Relaxed surfaces of Y2IrAlMo2O12 (P21)

Miller indices refer to the conventional cell with roughly a = 5.1 Å, b = 7.3 Å, c = 11.0 Å, beta = 91.0°. A slab's termination, or an adsorbate's site, needn't be the most stable one. Unless it was free, the lattice is the bulk crystal's, which may come from another functional.

A (103) slab (6 Al, 6 Ir, 12 Mo, 72 O and 12 Y atoms), relaxed in r2SCAN with the first 34 atoms held:
108
Lattice="7.2885 0 0 0 19.0357 0 0 0 24.1412" pbc="T T F"
O 0.684 2.543 6.437
O 6.471 10.662 6.404
O 3.755 5.353 6.944
O 6.957 5.427 7.005
O 1.938 17.215 6.994
Y 1.605 4.444 7.345
O 5.33 7.522 7.315
O 0.206 14.971 7.349
O 3.474 15.117 7.345
O 4.077 18.783 7.308
O 7.1 18.907 7.267
Ir 0.055 16.944 7.485
O 5.468 2.092 7.629
O 1.737 6.732 7.586
O 1.681 11.159 7.631
Al 7.171 7.064 7.72
Y 1.824 13.53 7.685
Mo 3.571 17.08 7.702
Mo 0.094 1.527 7.779
O 5.435 16.576 7.798
Mo 3.669 7.01 7.851
Mo 7.063 10.547 7.979
O 1.974 1.089 8.226
Al 3.83 1.378 8.153
Y 5.474 4.286 8.204
Y 5.477 14.382 8.234
O 0.312 8.795 8.309
O 6.92 12.552 8.348
O 3.17 8.726 8.427
Ir 3.503 10.692 8.356
O 3.892 12.693 8.468
O 3.389 3.241 8.738
O 0.312 3.461 8.829
O 5.408 10.279 8.868
O 4.047 6.19 9.396
O 6.75 6.405 9.399
O 3.194 17.234 9.445
O 0.487 17.356 9.354
O 7.06 1.162 9.763
O 4.011 1.027 9.902
O 1.836 13.287 9.872
O 0.281 10.825 10.243
O 4.109 14.751 10.21
Y 1.866 0.101 10.288
O 3.338 10.963 10.288
Ir 7.263 12.817 10.317
O 6.845 14.763 10.282
O 5.467 3.392 10.358
Al 0.043 2.87 10.529
Y 1.818 9.188 10.452
Mo 3.603 13.033 10.534
Mo 3.628 2.943 10.69
O 1.843 2.349 10.849
O 1.729 6.874 10.823
O 5.373 12.456 10.826
O 5.488 16.978 10.795
Mo 7.273 16.385 10.952
Mo 7.247 6.295 11.108
Al 3.687 16.458 11.114
Y 5.462 10.143 11.192
Ir 3.62 6.512 11.326
O 1.823 15.936 11.285
Y 5.51 0.192 11.353
O 0.464 4.578 11.434
O 3.201 4.566 11.358
O 6.978 8.365 11.356
O 3.925 8.505 11.404
O 0.367 18.3 11.74
O 5.481 6.038 11.77
O 3.416 18.166 11.879
O 6.837 2.093 12.199
O 3.107 12.921 12.243
O 0.405 13.141 12.247
O 4.131 1.971 12.289
O 1.764 9.049 12.773
O 3.956 15.867 12.814
O 7.033 16.087 12.906
O 0.247 6.636 13.178
O 6.815 10.604 13.212
O 3.279 6.776 13.296
Ir 7.147 8.637 13.286
O 3.955 10.534 13.335
Y 1.833 4.947 13.409
Y 1.828 15.045 13.441
O 5.62 18.242 13.416
Al 0.186 17.953 13.49
Mo 3.419 8.782 13.664
O 1.792 2.751 13.838
Mo 0.025 12.319 13.79
Mo 7.216 2.249 13.941
Al 3.527 12.266 13.922
Mo 3.739 17.803 13.862
Y 5.468 5.8 13.958
O 5.325 8.169 14.01
O 1.824 17.239 14.013
O 5.381 12.596 14.054
Ir 3.7 2.386 14.156
O 0.434 0.546 14.338
O 7.121 4.211 14.299
O 3.848 4.36 14.299
O 1.684 11.807 14.328
Y 5.249 14.884 14.296
O 3.457 0.424 14.371
O 5.583 2.116 14.65
O 3.313 13.901 14.638
O 0.111 13.975 14.699
O 2.819 8.668 15.236
O 4.329 16.788 15.205
